Relaxed surfaces of BaMgSi (P4/nmm)

Miller indices refer to the conventional cell with roughly a = 4.6 Å, c = 7.9 Å. A slab's termination, or an adsorbate's site, needn't be the most stable one. Unless it was free, the lattice is the bulk crystal's, which may come from another functional.

A (001) slab with H added as an adsorbate (4 Ba, 1 H, 4 Mg and 4 Si atoms), relaxed in RPBE with the first 8 atoms held:
13
Lattice="4.6973 4.6973 0 -4.6973 4.6973 0 0 0 21.154" pbc="T T F"
Ba 1.174 1.174 6.642
Ba 1.174 5.872 6.642
Si -1.174 3.523 7.718
Si 3.523 3.523 7.718
Mg -1.174 1.174 9.327
Mg -3.523 3.523 9.327
Mg 1.174 3.523 9.327
Mg -1.174 5.872 9.327
Si 1.174 1.189 10.826
Si 1.174 5.857 10.826
Ba -1.436 3.523 12.225
Ba -0.913 8.22 12.225
H -3.523 3.523 13.731

A (001) slab with OH added as an adsorbate (4 Ba, 1 H, 4 Mg, 1 O and 4 Si atoms), relaxed in RPBE with the first 8 atoms held:
14
Lattice="4.6973 4.6973 0 -4.6973 4.6973 0 0 0 21.154" pbc="T T F"
Ba 1.174 1.174 6.642
Ba 1.174 5.872 6.642
Si -1.174 3.523 7.718
Si 3.523 3.523 7.718
Mg -1.174 1.174 9.327
Mg -3.523 3.523 9.327
Mg 1.174 3.523 9.327
Mg -1.174 5.872 9.327
Si -3.504 5.872 10.831
Si 1.155 5.872 10.835
Ba -1.168 3.223 12.286
Ba 3.529 3.822 12.288
O -1.152 1.175 13.904
H 3.055 5.872 14.742

A (001) slab with OH added as an adsorbate (4 Ba, 1 H, 4 Mg, 1 O and 4 Si atoms), relaxed in RPBE with the first 8 atoms held:
14
Lattice="4.6973 4.6973 0 -4.6973 4.6973 0 0 0 21.154" pbc="T T F"
Ba 1.174 1.174 6.642
Ba 1.174 5.872 6.642
Si -1.174 3.523 7.718
Si 3.523 3.523 7.718
Mg -1.174 1.174 9.327
Mg -3.523 3.523 9.327
Mg 1.174 3.523 9.327
Mg -1.174 5.872 9.327
Si 1.181 1.181 10.825
Si 1.171 5.869 10.863
Ba -1.225 3.472 12.138
Ba 3.596 3.596 12.341
O 4.263 4.263 14.46
H 4.391 4.391 15.41

A (001) slab (4 Ba, 4 Mg and 4 Si atoms), relaxed in RPBE with the first 8 atoms held:
12
Lattice="4.6973 4.6973 0 -4.6973 4.6973 0 0 0 21.154" pbc="T T F"
Ba 1.174 1.174 6.642
Ba 1.174 5.872 6.642
Si -1.174 3.523 7.718
Si 3.523 3.523 7.718
Mg -1.174 1.174 9.327
Mg -3.523 3.523 9.327
Mg 1.174 3.523 9.327
Mg -1.174 5.872 9.327
Si 1.174 1.174 10.933
Si 1.174 5.872 10.933
Ba -1.174 3.522 12.007
Ba 3.523 3.524 12.007
